Relaxed crystal structures

TaGa (Pnma), relaxed in r2SCAN:
{"group": "Pnma", "cell": {"a": 6.674, "b": 3.725, "c": 5.225}, "sites": [["Ta", "4c", 0.1649, 0.25, 0.119], ["Ga", "4c", 0.0495, 0.25, 0.6386]]}

TaGa (P213), relaxed in r2SCAN:
{"group": "P2_13", "cell": {"a": 5.123}, "sites": [["Ta", "4a", 0.1037, 0.1037, 0.1037], ["Ga", "4a", 0.4045, 0.4045, 0.4045]]}

Ge (I41/amd), relaxed in r2SCAN:
{"group": "I4_1/amd", "origin": 1, "cell": {"a": 5.129, "c": 2.838}, "sites": [["Ge", "4a", 0, 0, 0]]}
